Relaxed structures: R3c Ag3AsSe3(11-20) on P21/m Zn3Mo2O9(001)

2 cells of Ag3AsSe3(11-20) on 2 of Zn3Mo2O9(001), with [1-10-1] along [010]; the film is strained by −0.9% and −2.8% in the plane and +2.3% along its normal. The learned potential PET-MAD placed the film on the substrate, for up to three pairs of terminations. DFT then relaxed up to 6 Å on each side of the interface, with the rest of the substrate held and the rest of the film rigid, and the same atoms of each slab alone.

The interface (48 Ag, 16 As, 24 Mo, 108 O, 48 Se and 36 Zn atoms), relaxed in r2SCAN+rVV10:
280
Lattice="7.0909 0 0 0 15.4428 0 0 0 57.6" pbc="T T F"
O 5.319 0.203 6.537
O 5.319 7.924 6.537
O 0.253 2.396 6.89
O 3.292 2.394 6.883
O 3.792 5.528 6.888
O 6.844 5.529 6.891
O 0.253 10.117 6.89
O 3.292 10.116 6.883
O 3.792 13.249 6.888
O 6.844 13.25 6.891
Zn 5.316 2.044 7.069
O 1.771 7.71 7.117
Zn 5.316 9.766 7.069
O 1.771 15.431 7.117
Zn 1.771 5.798 7.23
Zn 1.771 13.52 7.23
Mo 5.317 6.35 7.332
Mo 5.317 14.071 7.332
Mo 1.773 1.704 7.524
Mo 1.773 9.425 7.524
O 5.31 2.271 8.961
O 1.778 5.024 8.988
O 5.31 9.992 8.961
O 1.778 12.745 8.988
O 5.315 6.626 9.073
O 5.315 14.347 9.073
O 1.776 1.819 9.284
O 1.776 9.54 9.284
Mo 5.319 2.496 10.69
Mo 1.774 5.426 10.7
Mo 5.319 10.218 10.69
Mo 1.774 13.148 10.7
O 5.325 4.222 10.988
Zn 5.318 6.159 10.968
O 5.325 11.943 10.988
Zn 5.318 13.88 10.968
O 0.344 6.393 11.113
O 3.205 6.393 11.114
O 0.344 14.114 11.113
O 3.205 14.114 11.114
Zn 1.773 1.985 11.232
Zn 1.773 9.707 11.232
O 3.878 1.727 11.385
O 6.761 1.722 11.377
O 3.878 9.448 11.385
O 6.761 9.443 11.377
O 1.773 3.917 11.6
O 1.773 11.638 11.6
O 5.318 7.024 12.732
O 5.318 14.746 12.732
Zn 0 0.067 12.778
Zn 3.545 0.067 12.778
O 1.773 0.83 12.824
Zn 0 7.788 12.778
Zn 3.545 7.788 12.778
O 1.773 8.552 12.824
O 5.318 3.938 13.956
O 5.318 11.659 13.956
Zn 5.318 5.861 14.299
O 0.341 6.18 14.26
O 3.205 6.18 14.26
Zn 5.318 13.582 14.299
O 0.341 13.901 14.26
O 3.205 13.901 14.26
O 3.886 1.468 14.425
O 6.751 1.468 14.425
O 3.886 9.19 14.425
O 6.751 9.19 14.425
Zn 1.773 1.767 14.534
Zn 1.773 9.488 14.534
O 1.773 3.695 14.708
O 1.773 11.416 14.708
Mo 5.318 2.427 14.865
Mo 5.318 10.148 14.865
Mo 1.773 5.428 15.002
Mo 1.773 13.15 15.002
O 5.318 5.999 16.235
O 5.318 13.72 16.235
O 1.773 1.165 16.392
O 1.773 8.886 16.392
O 5.318 2.796 16.583
O 5.318 10.517 16.583
O 1.773 5.683 16.739
O 1.773 13.404 16.739
Mo 5.318 6.253 17.973
Mo 5.318 13.975 17.973
Mo 1.773 1.534 18.11
Mo 1.773 9.255 18.11
O 5.318 0.266 18.267
O 5.318 7.987 18.267
Zn 5.318 2.194 18.441
Zn 5.318 9.915 18.441
O 0.34 2.492 18.55
O 3.205 2.492 18.55
O 0.34 10.214 18.55
O 3.205 10.214 18.55
O 3.886 5.502 18.715
O 6.75 5.502 18.715
Zn 1.773 5.821 18.676
O 3.886 13.223 18.715
O 6.75 13.223 18.715
Zn 1.773 13.543 18.676
O 1.773 0.023 19.018
O 1.773 7.744 19.018
O 5.318 3.13 20.15
Zn 0 3.894 20.197
Zn 3.545 3.894 20.197
O 1.773 4.658 20.243
O 5.318 10.852 20.15
Zn 0 11.615 20.197
Zn 3.545 11.615 20.197
O 1.773 12.379 20.243
O 5.318 0.044 21.375
O 5.318 7.765 21.375
Zn 5.318 1.967 21.718
O 0.341 2.286 21.678
O 3.205 2.286 21.678
Zn 5.318 9.688 21.718
O 0.341 10.008 21.678
O 3.205 10.008 21.678
O 3.886 5.296 21.843
O 6.751 5.296 21.843
O 3.886 13.017 21.843
O 6.751 13.017 21.843
Zn 1.773 5.594 21.953
Zn 1.773 13.316 21.953
O 1.773 7.522 22.127
O 1.773 15.243 22.127
Mo 5.318 6.254 22.284
Mo 5.318 13.976 22.284
Mo 1.773 1.534 22.42
Mo 1.773 9.256 22.42
O 5.291 2.132 23.653
O 5.33 9.87 23.651
O 1.892 4.896 23.769
O 1.743 12.599 23.797
O 5.293 6.61 23.999
O 5.319 14.357 23.997
O 1.746 1.786 24.152
O 1.797 9.525 24.151
Mo 5.311 2.356 25.391
Mo 5.3 10.108 25.386
Mo 1.797 5.283 25.478
Mo 1.769 13.001 25.501
O 5.47 4.067 25.746
O 5.12 11.825 25.714
O 0.438 6.371 25.779
Zn 5.408 5.997 25.868
Zn 5.247 13.743 25.853
O 3.141 14.066 25.855
O 0.264 13.838 25.958
O 6.666 1.475 26.116
O 3.821 1.716 26.127
Zn 1.649 1.879 26.096
O 3.274 6.1 26.054
O 3.93 9.231 26.103
O 6.802 9.501 26.104
Zn 1.853 9.626 26.087
O 1.538 3.799 26.384
O 1.937 11.544 26.487
Zn 3.49 0.082 27.398
Zn 0.048 7.807 27.396
O 1.712 0.602 27.525
O 5.472 7.06 27.456
Zn 3.625 7.595 27.491
O 5.216 14.772 27.529
Zn 0.015 15.234 27.528
O 1.804 8.389 27.557
Se 2.454 2.9 29.232
Se 4.946 10.436 29.199
Ag 2.779 11.878 29.205
Se 0.58 13.326 29.358
Ag 4.904 13.734 29.546
Se 3.25 6.348 29.724
Ag 2.687 9.112 29.658
Ag 0.669 4.616 29.781
Ag 0.308 1.832 30.089
Se 5.048 1.475 31.006
Ag 1.089 7.082 31.039
As 1.332 14.84 31.037
As 3.635 3.464 31.22
As 6.004 11.236 31.229
As 4.763 7.265 31.355
Se 0.894 9.78 31.439
Se 3.397 13.74 31.622
Se 6.28 5.4 31.694
Ag 2.65 11.404 32.471
Ag 6.809 2.104 32.884
Se 7.019 14.301 33.007
Se 2.262 2.559 33.121
Se 4.953 10.16 33.121
Se 3.243 6.707 33.181
Ag 4.451 0.23 33.346
Ag 0.496 8.332 33.565
Ag 1.072 4.751 33.894
Ag 4.857 12.377 34.367
Ag 4.434 4.806 34.561
Ag 0.889 12.528 34.561
Ag 0.924 0.157 35.041
Ag 4.47 7.878 35.041
Se 5.56 2.603 35.174
Se 2.015 10.325 35.174
Se 6.992 6.622 35.364
Se 3.446 14.343 35.364
Ag 3.091 2.289 35.845
Ag 6.637 10.011 35.845
Se 2.942 5.288 36.931
Se 6.487 13.009 36.931
As 6.819 3.348 37.121
As 1.504 7.211 37.1
As 3.274 11.069 37.121
As 5.05 14.932 37.1
Se 1.17 1.43 37.29
Se 4.715 9.151 37.29
Ag 4.864 6.145 38.376
Ag 1.319 13.866 38.376
Se 5.217 2.761 38.859
Se 1.672 10.482 38.859
Se 0.244 6.466 39.044
Se 3.79 14.187 39.044
Ag 2.694 4.026 39.185
Ag 6.239 11.748 39.185
Ag 2.659 0.945 39.662
Ag 6.205 8.666 39.662
Ag 6.207 0.946 40.368
Ag 2.661 8.667 40.368
Ag 6.242 4.018 40.848
Ag 2.697 11.739 40.848
Se 3.788 6.464 40.981
Se 0.242 14.185 40.981
Se 1.673 2.761 41.171
Se 5.219 10.482 41.171
Ag 1.318 6.15 41.652
Ag 4.864 13.871 41.652
Se 4.714 1.427 42.738
Se 1.169 9.149 42.738
As 3.277 3.35 42.907
As 5.047 7.208 42.928
As 6.823 11.072 42.907
As 1.501 14.93 42.928
Se 6.488 5.291 43.097
Se 2.942 13.012 43.097
Ag 6.637 2.284 44.183
Ag 3.091 10.005 44.183
Se 3.444 6.622 44.666
Se 6.99 14.343 44.666
Se 2.017 2.605 44.851
Se 5.562 10.327 44.851
Ag 4.466 0.165 44.992
Ag 0.921 7.887 44.992
Ag 0.886 4.805 45.469
Ag 4.432 12.527 45.469
Ag 4.784 4.72 45.909
Ag 1.238 12.441 45.909
Ag 0.505 0.492 46.606
Ag 4.05 8.214 46.606
Se 6.738 6.708 46.824
Se 3.193 14.43 46.824
Se 5.334 2.469 47.018
Se 1.788 10.19 47.018
Ag 2.798 2.164 47.594
Ag 6.344 9.885 47.594
Se 2.567 5.12 48.022
Se 6.112 12.841 48.022
As 1.208 7.045 48.672
As 4.754 14.767 48.672
Ag 4.79 6.097 48.904
Ag 1.244 13.818 48.904
Se 0.907 1.241 49.127
As 6.555 3.206 49.058
Se 4.453 8.962 49.127
As 3.01 10.928 49.058
Ag 3.44 3.94 50.047
Ag 6.985 11.662 50.047
Ag 3.301 1.203 50.395
Se 6.895 6.287 50.436
Ag 6.846 8.924 50.395
Se 3.35 14.009 50.436
Se 5.341 2.661 51.07
Se 1.796 10.382 51.07

The strained slab of R3c Ag3AsSe3(11-20) alone (48 Ag, 16 As and 48 Se atoms), relaxed in r2SCAN+rVV10:
112
Lattice="7.0909 0 0 0 15.4428 0 0 0 35.84" pbc="T T F"
Se 4.721 1.786 6.878
Se 1.17 9.51 6.878
Se 6.247 5.445 7.492
Se 2.714 13.167 7.488
Ag 2.657 0.362 7.556
Ag 6.202 8.082 7.556
Ag 2.843 3.105 7.884
Ag 6.379 10.825 7.884
Se 0.291 0.412 8.81
Se 3.833 8.137 8.809
As 5.939 2.39 8.865
As 2.388 10.113 8.865
Ag 4.144 5.282 9.024
Ag 0.608 12.997 9.012
As 0.584 6.207 9.243
As 4.135 13.931 9.244
Se 1.913 4.274 9.889
Se 5.468 12.002 9.891
Ag 2.199 1.298 10.349
Ag 5.737 9.023 10.349
Se 4.713 1.645 10.91
Se 1.163 9.365 10.909
Se 6.124 5.867 11.098
Se 2.581 13.586 11.097
Ag 3.43 7.359 11.322
Ag 6.989 15.078 11.325
Ag 4.124 3.899 11.984
Ag 0.583 11.617 11.991
Ag 0.238 3.967 12.464
Ag 3.783 11.688 12.464
Ag 0.274 7.039 12.943
Ag 3.819 14.76 12.943
Se 1.364 1.764 13.076
Se 4.909 9.485 13.076
Se 2.796 5.782 13.266
Se 6.341 13.504 13.266
Ag 5.986 1.45 13.748
Ag 2.441 9.171 13.748
Se 5.836 4.448 14.834
Se 2.291 12.17 14.834
As 2.623 2.508 15.024
As 4.399 6.372 15.002
As 6.169 10.229 15.024
As 0.854 14.093 15.002
Se 4.064 0.59 15.192
Se 0.519 8.312 15.192
Ag 0.668 5.305 16.279
Ag 4.213 13.027 16.279
Se 1.021 1.921 16.762
Se 4.566 9.643 16.762
Se 3.139 5.626 16.947
Se 6.684 13.348 16.947
Ag 5.588 3.187 17.088
Ag 2.043 10.908 17.088
Ag 5.554 0.105 17.564
Ag 2.008 7.826 17.564
Ag 2.011 0.106 18.271
Ag 5.556 7.827 18.271
Ag 2.046 3.178 18.75
Ag 5.592 10.899 18.75
Se 6.682 5.624 18.883
Se 3.137 13.346 18.883
Se 4.568 1.921 19.073
Se 1.023 9.643 19.073
Ag 4.213 5.31 19.555
Ag 0.668 13.032 19.555
Se 0.518 0.588 20.641
Se 4.063 8.309 20.641
As 6.172 2.511 20.809
As 0.85 6.369 20.831
As 2.627 10.232 20.809
As 4.396 14.09 20.831
Se 2.292 4.451 20.999
Se 5.837 12.172 20.999
Ag 2.441 1.444 22.086
Ag 5.986 9.166 22.086
Se 6.339 5.782 22.569
Se 2.794 13.504 22.569
Se 4.911 1.766 22.754
Se 1.366 9.487 22.754
Ag 3.816 7.047 22.895
Ag 0.27 14.769 22.895
Ag 3.781 3.966 23.371
Ag 0.236 11.687 23.371
Ag 0.587 3.88 23.812
Ag 4.133 11.601 23.812
Ag 6.945 7.374 24.509
Ag 3.399 15.095 24.509
Se 2.542 5.869 24.727
Se 6.088 13.59 24.727
Se 1.138 1.629 24.92
Se 4.683 9.35 24.92
Ag 5.693 1.324 25.497
Ag 2.148 9.046 25.497
Se 5.461 4.28 25.924
Se 1.916 12.001 25.924
As 4.103 6.206 26.574
As 0.558 13.927 26.574
Ag 0.594 5.257 26.806
Ag 4.139 12.978 26.806
Se 3.802 0.401 27.03
As 2.359 2.367 26.96
Se 0.256 8.123 27.03
As 5.905 10.088 26.96
Ag 6.334 3.101 27.949
Ag 2.789 10.822 27.949
Ag 6.195 0.363 28.297
Se 2.699 5.448 28.339
Ag 2.65 8.085 28.297
Se 6.245 13.169 28.339
Se 1.145 1.821 28.972
Se 4.69 9.543 28.972

The interface (48 Ag, 16 As, 24 Mo, 108 O, 48 Se and 36 Zn atoms), relaxed in r2SCAN+rVV10:
280
Lattice="7.0909 0 0 0 15.4428 0 0 0 57.6" pbc="T T F"
O 5.316 3.381 6.575
O 5.316 11.102 6.575
Zn 3.543 3.959 6.731
Zn 7.089 3.959 6.733
O 1.771 4.559 6.65
Zn 3.543 11.681 6.731
Zn 7.089 11.681 6.733
O 1.771 12.28 6.65
O 5.312 0.161 7.701
O 5.312 7.882 7.701
Zn 5.316 2.074 8.005
O 0.332 2.291 8.004
O 3.212 2.291 8.006
Zn 5.316 9.796 8.005
O 0.332 10.012 8.004
O 3.212 10.012 8.006
O 3.875 5.458 8.217
O 6.758 5.463 8.211
O 3.875 13.179 8.217
O 6.758 13.184 8.211
Zn 1.77 5.648 8.253
Zn 1.77 13.369 8.253
O 1.772 7.57 8.408
O 1.772 15.291 8.408
Mo 5.315 6.405 8.644
Mo 5.315 14.127 8.644
Mo 1.772 1.564 8.746
Mo 1.772 9.286 8.746
O 5.317 2.199 9.972
O 5.317 9.92 9.972
O 1.774 5.049 10.133
O 1.774 12.77 10.133
O 5.317 6.798 10.354
O 5.317 14.52 10.354
O 1.771 1.802 10.48
O 1.771 9.523 10.48
Mo 5.318 2.426 11.706
Mo 5.318 10.147 11.706
Mo 1.773 5.428 11.843
Mo 1.773 13.149 11.843
O 5.318 4.16 12
O 5.318 11.881 12
Zn 5.318 6.088 12.174
Zn 5.318 13.809 12.174
O 0.34 6.386 12.283
O 3.205 6.386 12.283
O 0.34 14.108 12.283
O 3.205 14.108 12.283
O 3.886 1.674 12.449
O 6.75 1.674 12.449
Zn 1.773 1.994 12.409
O 3.886 9.396 12.449
O 6.75 9.396 12.449
Zn 1.773 9.715 12.409
O 1.773 3.917 12.752
O 1.773 11.638 12.752
Zn 0 0.067 13.93
Zn 3.545 0.067 13.93
O 5.318 7.024 13.884
Zn 0 7.788 13.93
Zn 3.545 7.788 13.93
O 5.318 14.746 13.884
O 1.773 0.83 13.976
O 1.773 8.552 13.976
O 5.318 3.938 15.108
O 5.318 11.659 15.108
O 0.341 6.18 15.411
O 3.205 6.18 15.411
O 0.341 13.901 15.411
O 3.205 13.901 15.411
Zn 5.318 5.861 15.451
Zn 5.318 13.582 15.451
O 3.886 1.468 15.576
O 6.751 1.468 15.576
O 3.886 9.19 15.576
O 6.751 9.19 15.576
Zn 1.773 1.767 15.686
Zn 1.773 9.488 15.686
O 1.773 3.695 15.86
O 1.773 11.416 15.86
Mo 5.318 2.427 16.017
Mo 5.318 10.148 16.017
Mo 1.773 5.428 16.154
Mo 1.773 13.15 16.154
O 5.318 5.999 17.387
O 5.318 13.72 17.387
O 1.773 1.165 17.544
O 1.773 8.886 17.544
O 5.318 2.796 17.735
O 5.318 10.517 17.735
O 1.773 5.683 17.891
O 1.773 13.404 17.891
Mo 5.318 6.253 19.125
Mo 5.318 13.975 19.125
Mo 1.773 1.534 19.262
Mo 1.773 9.255 19.262
O 5.318 0.266 19.419
O 5.318 7.987 19.419
Zn 5.318 2.194 19.592
Zn 5.318 9.915 19.592
O 0.34 2.492 19.702
O 3.205 2.492 19.702
O 0.34 10.214 19.702
O 3.205 10.214 19.702
Zn 1.773 5.821 19.827
Zn 1.773 13.543 19.827
O 3.886 5.502 19.867
O 6.75 5.502 19.867
O 3.886 13.223 19.867
O 6.75 13.223 19.867
O 1.773 0.023 20.17
O 1.773 7.744 20.17
O 5.318 3.13 21.302
Zn 0 3.894 21.348
Zn 3.545 3.894 21.348
O 5.318 10.852 21.302
Zn 0 11.615 21.348
Zn 3.545 11.615 21.348
O 1.773 4.658 21.395
O 1.773 12.379 21.395
O 5.318 0.044 22.527
O 5.318 7.765 22.527
O 0.421 2.253 22.647
O 3.299 2.218 22.704
Zn 5.386 1.946 22.816
O 3.127 9.932 22.835
Zn 5.28 9.691 22.875
O 0.305 9.928 22.864
O 6.663 12.984 22.937
O 3.956 5.311 22.98
O 6.806 5.306 23.011
Zn 1.824 5.565 23.148
O 3.786 13.003 23.066
O 1.805 15.18 23.12
Zn 1.689 13.251 23.168
Mo 1.837 1.469 23.376
Mo 5.253 13.967 23.405
Mo 5.375 6.26 23.451
O 1.74 7.484 23.555
Mo 1.726 9.247 23.673
O 5.697 1.949 24.718
O 5.145 10.067 24.775
O 2.091 4.688 24.908
O 1.883 1.738 25.094
O 1.234 12.956 25.081
O 5.307 14.438 25.08
O 5.418 6.539 25.197
O 1.706 9.728 25.379
Mo 4.871 10.678 26.405
O 4.192 12.308 26.379
Mo 5.604 1.97 26.461
Mo 2.09 4.868 26.655
O 5.314 3.676 26.814
Mo 1.114 13.35 26.788
O 4.221 0.847 26.894
Zn 5.623 5.595 26.909
Zn 2.1 1.319 26.956
O 0.567 5.659 27.048
Zn 4.641 14.233 26.967
O 0.032 1.392 27.113
O 2.164 14.761 27.137
O 3.457 5.875 27.18
O 6.405 10.684 27.247
Zn 1.737 10.046 27.293
O 6.599 13.776 27.34
O 3.769 9.597 27.355
O 2.207 3.265 27.487
O 1.686 11.964 27.755
Ag 4.592 7.731 28.531
Se 1.033 8.761 29.227
Se 3.991 13.303 29.342
Se 4.818 1.788 29.503
Se 5.772 5.494 29.541
Ag 6.17 10.532 29.692
Ag 2.671 0.243 29.816
Ag 2.844 3.37 29.812
Ag 1.582 12.88 30.181
Ag 3.647 6.048 30.883
As 2.191 10.102 30.85
Se 4.213 8.796 31.023
Se 0.492 0.538 31.19
As 0.154 6.459 31.229
As 6.141 2.533 31.303
As 4.96 14.197 31.324
Se 6.573 12.408 31.552
Se 1.712 4.648 31.7
Ag 2.446 1.573 32.471
Ag 5.744 10.117 32.694
Se 3.111 13.439 32.85
Se 1.268 9.294 32.973
Se 4.885 1.707 33.232
Se 5.922 5.871 33.196
Ag 3.486 7.432 33.395
Ag 0.707 14.727 33.545
Ag 3.853 3.919 33.895
Ag 0.743 11.607 34.113
Ag 0.215 3.935 34.506
Ag 3.76 11.656 34.506
Ag 0.25 7.007 34.986
Ag 3.796 14.728 34.986
Se 1.341 1.732 35.119
Se 4.886 9.453 35.119
Se 2.772 5.75 35.309
Se 6.318 13.472 35.309
Ag 5.963 1.418 35.79
Ag 2.417 9.139 35.79
Se 5.813 4.417 36.876
Se 2.268 12.138 36.876
As 4.376 6.34 37.045
As 0.831 14.061 37.045
As 2.6 2.476 37.066
As 6.146 10.197 37.066
Se 4.041 0.558 37.235
Se 0.496 8.28 37.235
Ag 0.645 5.273 38.321
Ag 4.19 12.995 38.321
Se 0.998 1.89 38.804
Se 4.543 9.611 38.804
Se 3.116 5.595 38.989
Se 6.661 13.316 38.989
Ag 5.565 3.155 39.13
Ag 2.02 10.876 39.13
Ag 5.531 0.073 39.607
Ag 1.985 7.795 39.607
Ag 1.987 0.074 40.313
Ag 5.533 7.796 40.313
Ag 2.023 3.146 40.793
Ag 5.569 10.868 40.793
Se 6.659 5.593 40.926
Se 3.114 13.314 40.926
Se 4.545 1.89 41.116
Se 1 9.611 41.116
Ag 4.19 5.279 41.597
Ag 0.645 13 41.597
Se 0.495 0.556 42.683
Se 4.04 8.277 42.683
As 6.149 2.479 42.852
As 0.827 6.337 42.873
As 2.603 10.2 42.852
As 4.373 14.058 42.873
Se 2.268 4.419 43.042
Se 5.814 12.141 43.042
Ag 2.418 1.413 44.128
Ag 5.963 9.134 44.128
Se 6.316 5.75 44.611
Se 2.771 13.472 44.611
Se 4.888 1.734 44.796
Se 1.343 9.455 44.796
Ag 3.792 7.015 44.937
Ag 0.247 14.737 44.937
Ag 3.758 3.934 45.414
Ag 0.212 11.655 45.414
Ag 0.564 3.848 45.854
Ag 4.11 11.57 45.854
Ag 6.922 7.342 46.551
Ag 3.376 15.064 46.551
Se 2.519 5.837 46.77
Se 6.064 13.558 46.77
Se 1.114 1.597 46.963
Se 4.66 9.319 46.963
Ag 5.67 1.292 47.539
Ag 2.124 9.014 47.539
Se 5.438 4.248 47.967
Se 1.893 11.97 47.967
As 4.08 6.174 48.617
As 0.534 13.895 48.617
Ag 0.57 5.225 48.849
Ag 4.116 12.947 48.849
As 2.336 2.335 49.003
As 5.881 10.056 49.003
Se 3.779 0.369 49.072
Se 0.233 8.091 49.072
Ag 6.311 3.069 49.992
Ag 2.766 10.79 49.992
Ag 6.172 0.331 50.34
Ag 2.627 8.053 50.34
Se 2.676 5.416 50.381
Se 6.221 13.137 50.381
Se 1.122 1.79 51.015
Se 4.667 9.511 51.015

The interface (48 Ag, 16 As, 24 Mo, 108 O, 48 Se and 36 Zn atoms), relaxed in r2SCAN+rVV10:
280
Lattice="7.0909 0 0 0 15.4428 0 0 0 60.48" pbc="T T F"
O 5.31 1.805 7.624
O 1.774 5.267 7.563
O 5.31 9.526 7.624
O 1.774 12.989 7.563
O 5.32 4.227 9.066
O 5.32 11.948 9.066
Mo 5.317 2.444 9.182
Mo 1.773 5.644 9.201
Mo 5.317 10.166 9.182
Mo 1.773 13.365 9.201
O 0.24 6.542 9.607
O 3.308 6.542 9.608
O 0.24 14.264 9.607
O 3.308 14.263 9.608
Zn 5.317 5.953 9.777
Zn 5.317 13.674 9.777
O 3.802 1.856 10.004
O 6.835 1.854 9.998
O 3.802 9.577 10.004
O 6.835 9.576 9.998
O 1.773 4.128 10.138
O 1.773 11.849 10.138
Zn 1.772 2.271 10.242
Zn 1.772 9.992 10.242
Zn 3.556 0.105 11.309
Zn 7.076 0.112 11.307
Zn 3.556 7.827 11.309
Zn 7.076 7.834 11.307
O 5.318 7.033 11.372
O 5.318 14.755 11.372
O 1.774 0.823 11.501
O 1.774 8.544 11.501
O 5.316 3.938 12.57
O 5.316 11.659 12.57
Zn 5.317 5.869 12.937
O 0.345 6.164 12.877
O 3.201 6.163 12.876
Zn 5.317 13.59 12.937
O 0.345 13.886 12.877
O 3.201 13.884 12.876
O 3.889 1.473 13.062
O 6.748 1.477 13.057
O 3.889 9.194 13.062
O 6.748 9.199 13.057
Zn 1.773 1.754 13.202
Zn 1.773 9.476 13.202
O 1.773 3.695 13.335
O 1.773 11.416 13.335
Mo 5.318 2.427 13.492
Mo 5.318 10.148 13.492
Mo 1.773 5.428 13.629
Mo 1.773 13.15 13.629
O 5.318 5.999 14.862
O 5.318 13.72 14.862
O 1.773 1.165 15.019
O 1.773 8.886 15.019
O 5.318 2.796 15.21
O 5.318 10.517 15.21
O 1.773 5.683 15.367
O 1.773 13.404 15.367
Mo 5.318 6.253 16.6
Mo 5.318 13.975 16.6
Mo 1.773 1.534 16.737
Mo 1.773 9.255 16.737
O 5.318 0.266 16.894
O 5.318 7.987 16.894
Zn 5.318 2.194 17.068
Zn 5.318 9.915 17.068
O 0.34 2.492 17.177
O 3.205 2.492 17.177
O 0.34 10.214 17.177
O 3.205 10.214 17.177
O 3.886 5.502 17.342
O 6.75 5.502 17.342
Zn 1.773 5.821 17.302
O 3.886 13.223 17.342
O 6.75 13.223 17.342
Zn 1.773 13.543 17.302
O 1.773 0.023 17.646
O 1.773 7.744 17.646
O 5.318 3.13 18.778
Zn 0 3.894 18.824
Zn 3.545 3.894 18.824
O 5.318 10.852 18.778
Zn 0 11.615 18.824
Zn 3.545 11.615 18.824
O 1.773 4.658 18.87
O 1.773 12.379 18.87
O 5.318 0.044 20.002
O 5.318 7.765 20.002
Zn 5.318 1.967 20.345
O 0.341 2.286 20.305
O 3.205 2.286 20.305
Zn 5.318 9.688 20.345
O 0.341 10.008 20.305
O 3.205 10.008 20.305
O 3.886 5.296 20.47
O 6.751 5.296 20.47
O 3.886 13.017 20.47
O 6.751 13.017 20.47
Zn 1.773 5.594 20.58
Zn 1.773 13.316 20.58
O 1.773 7.522 20.753
O 1.773 15.243 20.753
Mo 5.318 6.254 20.911
Mo 5.318 13.976 20.911
Mo 1.773 1.534 21.047
Mo 1.773 9.256 21.047
O 5.318 2.105 22.281
O 5.318 9.826 22.281
O 1.773 4.992 22.437
O 1.773 12.713 22.437
O 5.318 6.623 22.629
O 5.318 14.345 22.629
O 1.773 1.789 22.785
O 1.773 9.51 22.785
Mo 5.318 2.359 24.019
Mo 5.318 10.081 24.019
Mo 1.773 5.361 24.155
O 5.349 11.829 24.209
Mo 1.773 13.082 24.155
O 5.283 4.086 24.388
Zn 5.308 6.027 24.437
Zn 5.33 13.752 24.449
O 0.329 6.314 24.536
O 3.191 6.341 24.57
O 3.21 14.028 24.609
O 0.366 14.063 24.591
Zn 1.762 9.66 24.697
O 3.905 1.583 24.753
O 6.756 1.629 24.773
Zn 1.811 1.911 24.764
O 6.743 9.318 24.76
O 3.871 9.362 24.762
O 1.79 3.854 25.081
O 1.741 11.581 25.092
O 5.286 6.966 26.14
Zn 7.061 7.694 26.232
O 1.733 8.454 26.235
O 5.379 14.654 26.17
Zn 0.004 0.051 26.283
Zn 3.51 7.701 26.257
Zn 3.532 15.319 26.341
O 1.783 0.754 26.371
O 5.36 11.31 26.945
O 0.256 5.887 27.375
Zn 5.482 13.18 27.42
Zn 5.259 5.575 27.459
O 3.231 5.995 27.607
O 3.38 13.593 27.626
Zn 1.702 9.505 27.824
O 3.86 1.281 27.902
O 3.795 9.042 27.896
O 0.341 13.586 27.936
O 6.792 1.283 28.017
O 6.818 9.139 28.025
O 5.317 3.821 28.086
Zn 1.8 1.661 28.178
Mo 5.252 10.063 28.218
Mo 1.693 5.342 28.312
O 1.738 3.578 28.422
O 1.952 11.188 28.544
Mo 5.296 2.11 28.568
Mo 1.946 12.96 28.553
O 4.998 11.04 29.603
O 1.47 6.05 29.852
O 2.233 13.392 30.164
O 5.201 1.978 30.279
Se 1.762 0.905 30.68
Se 5.372 8.049 30.782
Se 3.601 4.456 31.443
Se 6.767 12.224 31.441
Ag 6.826 14.863 31.359
Ag 3.071 7.128 31.458
Ag 3.644 9.861 31.486
Ag 6.971 2.226 31.749
As 6.6 9.047 32.619
As 3.131 1.486 32.671
Se 4.492 14.897 32.677
Ag 1.42 4.248 32.821
Se 0.919 7.084 32.899
Ag 4.69 12.049 32.919
As 1.265 12.941 33.065
As 4.935 5.278 33.206
Se 2.49 10.877 33.516
Se 6.298 3.38 33.884
Ag 6.414 0.406 34.167
Ag 2.919 7.998 34.282
Se 1.865 0.745 34.692
Se 5.396 8.564 34.743
Se 3.298 4.968 34.993
Se 6.872 12.676 34.983
Ag 4.076 14.152 35.185
Ag 0.451 6.624 35.405
Ag 4.649 10.872 35.616
Ag 1.359 3.011 35.851
Ag 4.483 3.068 36.37
Ag 0.938 10.79 36.37
Ag 4.519 6.141 36.849
Ag 0.973 13.862 36.849
Se 5.609 0.866 36.982
Se 2.064 8.587 36.982
Se 7.04 4.884 37.172
Se 3.495 12.605 37.172
Ag 3.14 0.551 37.654
Ag 6.685 8.273 37.654
Se 2.99 3.55 38.74
Se 6.536 11.272 38.74
As 6.868 1.61 38.929
As 1.553 5.473 38.908
As 3.323 9.331 38.929
As 5.099 13.195 38.908
Se 4.764 7.413 39.098
Se 1.218 15.135 39.098
Ag 4.913 4.407 40.185
Ag 1.368 12.128 40.185
Se 5.266 1.023 40.668
Se 1.72 8.745 40.668
Se 0.293 4.728 40.852
Se 3.838 12.45 40.852
Ag 2.743 2.288 40.994
Ag 6.288 10.01 40.994
Ag 6.253 6.928 41.47
Ag 2.708 14.65 41.47
Ag 2.71 6.929 42.177
Ag 6.256 14.651 42.177
Ag 6.291 2.28 42.656
Ag 2.746 10.001 42.656
Se 3.836 4.726 42.789
Se 0.291 12.448 42.789
Se 1.722 1.023 42.979
Se 5.268 8.745 42.979
Ag 1.367 4.412 43.461
Ag 4.913 12.133 43.461
Se 1.218 7.411 44.547
Se 4.763 15.132 44.547
As 3.326 1.613 44.715
As 5.096 5.47 44.736
As 6.871 9.334 44.715
As 1.55 13.192 44.736
Se 6.537 3.553 44.905
Se 2.991 11.274 44.905
Ag 6.686 0.546 45.992
Ag 3.14 8.268 45.992
Se 3.493 4.884 46.475
Se 7.039 12.605 46.475
Se 2.066 0.867 46.66
Se 5.611 8.589 46.66
Ag 0.97 6.149 46.801
Ag 4.515 13.87 46.801
Ag 0.935 3.068 47.277
Ag 4.481 10.789 47.277
Ag 4.832 2.982 47.718
Ag 1.287 10.703 47.718
Ag 4.099 6.476 48.414
Ag 0.554 14.197 48.414
Se 6.787 4.97 48.633
Se 3.242 12.692 48.633
Se 5.383 0.731 48.826
Se 1.837 8.452 48.826
Ag 2.847 0.426 49.403
Ag 6.393 8.148 49.403
Se 2.615 3.382 49.83
Se 6.161 11.103 49.83
As 1.257 5.308 50.48
As 4.803 13.029 50.48
Ag 4.839 4.359 50.712
Ag 1.293 12.08 50.712
As 6.604 1.469 50.866
Se 4.501 7.224 50.936
As 3.059 9.19 50.866
Se 0.956 14.946 50.936
Ag 3.488 2.203 51.855
Ag 7.034 9.924 51.855
Se 6.944 4.55 52.245
Ag 6.895 7.186 52.203
Se 3.399 12.271 52.245
Ag 3.349 14.908 52.203
Se 5.39 0.923 52.878
Se 1.844 8.645 52.878
